Relaxed structures: Os(0001) on Ca-ended CaTiO3(010) (orthorhombic perovskite structure)

The metal film is strained to fit the substrate, and the learned potential PET-MAD placed it. DFT then relaxed the substrate's upper half and the film's two nearest planes, with the rest of the film rigid.

The substrate's slab alone (24 Ca, 72 O and 24 Ti atoms), relaxed in r2SCAN+rVV10:
120
Lattice="5.3505 0 0 0 16.304 0 0 0 34.0717" pbc="T T F"
O 1.509 1.164 5.5
O 1.167 3.881 5.5
O 1.509 6.599 5.5
O 1.167 9.316 5.5
O 1.509 12.033 5.5
O 1.167 14.751 5.5
Ti 0.101 0.081 5.876
Ti 2.575 2.798 5.876
Ti 0.101 5.515 5.876
Ti 2.575 8.232 5.876
Ti 0.101 10.95 5.876
Ti 2.575 13.667 5.876
O 4.143 1.426 6.039
O 3.884 4.143 6.039
O 4.143 6.861 6.039
O 3.884 9.578 6.039
O 4.143 12.295 6.039
O 3.884 15.012 6.039
Ca 2.77 0.173 7.539
Ca 5.256 2.89 7.539
Ca 2.77 5.608 7.539
Ca 5.256 8.325 7.539
Ca 2.77 11.042 7.539
Ca 5.256 13.76 7.539
O 2.238 2.638 7.677
O 0.438 5.356 7.677
O 2.238 8.073 7.677
O 0.438 10.79 7.677
O 2.238 13.508 7.677
O 0.438 16.225 7.677
O 4.225 1.592 9.255
O 3.802 4.309 9.255
O 4.225 7.027 9.255
O 3.802 9.744 9.255
O 4.225 12.461 9.255
O 3.802 15.179 9.255
Ti 2.691 2.648 9.607
Ti 5.336 5.365 9.607
Ti 2.691 8.082 9.607
Ti 5.336 10.8 9.607
Ti 2.691 13.517 9.607
Ti 5.336 16.234 9.607
O 1.546 1.175 9.913
O 1.13 3.892 9.913
O 1.546 6.61 9.913
O 1.13 9.327 9.913
O 1.546 12.044 9.913
O 1.13 14.761 9.913
O 4.937 0.103 11.477
Ca 0.046 2.489 11.477
O 3.089 2.82 11.477
Ca 2.629 5.206 11.477
O 4.937 5.537 11.477
Ca 0.046 7.923 11.477
O 3.089 8.255 11.477
Ca 2.629 10.641 11.477
O 4.937 10.972 11.477
Ca 0.046 13.358 11.477
O 3.089 13.689 11.477
Ca 2.629 16.075 11.477
O 1.558 1.139 13.072
O 1.117 3.856 13.072
O 1.558 6.573 13.072
O 1.117 9.291 13.072
O 1.558 12.008 13.072
O 1.117 14.725 13.072
Ti 0.005 0.015 13.393
Ti 2.67 2.733 13.394
Ti 0.005 5.45 13.393
Ti 2.67 8.168 13.394
Ti 0.005 10.885 13.393
Ti 2.67 13.602 13.394
O 4.232 1.578 13.683
O 3.794 4.295 13.683
O 4.232 7.013 13.683
O 3.794 9.73 13.683
O 4.232 12.447 13.683
O 3.794 15.165 13.683
Ca 2.71 0.229 15.25
Ca 5.316 2.947 15.249
Ca 2.71 5.664 15.25
Ca 5.316 8.381 15.249
Ca 2.71 11.098 15.25
Ca 5.316 13.816 15.249
O 2.278 2.621 15.281
O 0.398 5.338 15.281
O 2.278 8.056 15.281
O 0.398 10.773 15.281
O 2.278 13.49 15.281
O 0.398 16.207 15.281
O 4.271 1.634 16.924
O 3.757 4.351 16.924
O 4.271 7.069 16.924
O 3.757 9.786 16.924
O 4.271 12.503 16.924
O 3.757 15.22 16.924
Ti 2.675 2.663 17.243
Ti 0.002 5.38 17.243
Ti 2.675 8.098 17.243
Ti 0.002 10.815 17.243
Ti 2.675 13.532 17.243
Ti 0.002 16.25 17.243
O 1.599 1.104 17.474
O 1.079 3.821 17.474
O 1.599 6.538 17.474
O 1.079 9.256 17.474
O 1.599 11.973 17.474
O 1.079 14.691 17.474
Ca 5.267 2.448 18.904
Ca 2.761 5.166 18.904
Ca 5.267 7.883 18.904
Ca 2.761 10.6 18.904
Ca 5.267 13.317 18.904
Ca 2.761 16.035 18.904
O 5.005 0.133 19.094
O 3.022 2.85 19.094
O 5.005 5.568 19.094
O 3.022 8.285 19.094
O 5.005 11.002 19.094
O 3.022 13.719 19.094

The strained film alone (56 Os atoms), relaxed in r2SCAN+rVV10:
56
Lattice="5.3505 0 0 0 16.304 0 0 0 34.0717" pbc="T T F"
Os 1.824 1.587 21.409
Os 4.499 1.587 21.409
Os 0.678 3.916 21.409
Os 3.353 3.916 21.409
Os 2.206 6.245 21.409
Os 4.882 6.245 21.409
Os 1.06 8.574 21.409
Os 3.735 8.574 21.409
Os 2.589 10.903 21.409
Os 5.264 10.903 21.409
Os 1.442 13.232 21.409
Os 4.117 13.232 21.409
Os 0.296 15.561 21.409
Os 2.971 15.561 21.409
Os 0.453 0.807 23.519
Os 3.128 0.807 23.519
Os 1.981 3.136 23.519
Os 4.657 3.136 23.519
Os 0.835 5.466 23.519
Os 3.51 5.466 23.519
Os 2.364 7.795 23.519
Os 5.039 7.795 23.519
Os 1.217 10.124 23.519
Os 3.892 10.124 23.519
Os 0.071 12.453 23.519
Os 2.746 12.453 23.519
Os 1.599 14.782 23.519
Os 4.275 14.782 23.519
Os 1.817 1.597 25.69
Os 4.493 1.597 25.69
Os 0.671 3.927 25.69
Os 3.346 3.927 25.69
Os 2.2 6.256 25.69
Os 4.875 6.256 25.69
Os 1.053 8.585 25.69
Os 3.728 8.585 25.69
Os 2.582 10.914 25.69
Os 5.257 10.914 25.69
Os 1.435 13.243 25.69
Os 4.11 13.243 25.69
Os 0.289 15.572 25.69
Os 2.964 15.572 25.69
Os 0.416 0.821 27.846
Os 3.091 0.821 27.846
Os 1.945 3.15 27.846
Os 4.62 3.15 27.846
Os 0.798 5.479 27.846
Os 3.474 5.479 27.846
Os 2.327 7.809 27.846
Os 5.002 7.809 27.846
Os 1.18 10.138 27.846
Os 3.856 10.138 27.846
Os 0.034 12.467 27.846
Os 2.709 12.467 27.846
Os 1.563 14.796 27.846
Os 4.238 14.796 27.846
